Relaxed surfaces of ZrTa3B4 (Pmm2)

Miller indices refer to the conventional cell with roughly a = 3.2 Å, b = 3.3 Å, c = 8.8 Å. A slab's termination, or an adsorbate's site, needn't be the most stable one. Unless it was free, the lattice is the bulk crystal's, which may come from another functional.

A (001) slab (8 B, 6 Ta and 2 Zr atoms), relaxed in r2SCAN with the first 8 atoms held:
16
Lattice="3.1701 0 0 0 3.323 0 0 0 30.9145" pbc="T T F"
Ta 0 1.661 11.971
B 1.585 0 12.716
B 0 0 13.753
Ta 1.585 1.661 14.487
Zr 0 0 16.427
B 1.585 1.661 17.358
B 0 1.661 18.329
Ta 1.585 0 19.075
Zr 0 0 7.506
B 1.585 1.661 8.453
B 0 1.661 9.369
Ta 1.585 0 10.125
Ta 0 1.661 20.922
B 1.585 0 21.655
B 0 0 22.677
Ta 1.585 1.661 23.365

A (111) slab (20 B, 15 Ta and 5 Zr atoms), relaxed in r2SCAN with the first 16 atoms held:
40
Lattice="4.5926 0 0 2.1882 9.2174 0 0 0 24.7835" pbc="T T F"
Ta 3.607 3.467 10.389
Zr 2.404 8.068 10.387
B 1.31 4.188 10.574
B 4.701 8.97 10.619
B 4.809 4.907 11.943
B 1.418 0.407 11.971
Ta 2.512 5.618 12.126
Ta 3.715 1.13 12.157
Ta 1.418 2.896 12.611
Zr 4.809 7.497 12.609
B 3.715 3.617 12.796
B 2.512 8.399 12.84
B 2.621 4.336 14.165
B 6.011 9.054 14.193
Ta 4.917 5.047 14.347
Ta 1.526 0.559 14.378
B 1.22 1.676 7.646
B 4.627 6.013 7.601
Ta 3.505 2.274 7.787
Ta 2.319 6.608 7.774
Zr 4.588 8.666 8.069
B 3.554 4.685 8.156
B 0.123 0.376 8.332
Ta 1.249 4.034 8.261
B 3.605 0.974 9.746
B 2.396 5.497 9.783
Ta 4.707 6.193 9.933
Ta 1.318 1.702 9.96
Ta 3.815 2.332 14.785
Zr 2.62 6.918 14.832
B 1.521 3.049 14.972
B 4.917 7.807 15.089
Ta 3.931 0.027 16.53
B 4.994 3.766 16.507
Ta 2.705 4.462 16.476
B 3.833 8.503 16.517
Ta 1.623 1.822 16.961
B 3.899 2.454 17.106
Zr 5.025 6.409 17.205
B 2.698 7.284 17.189
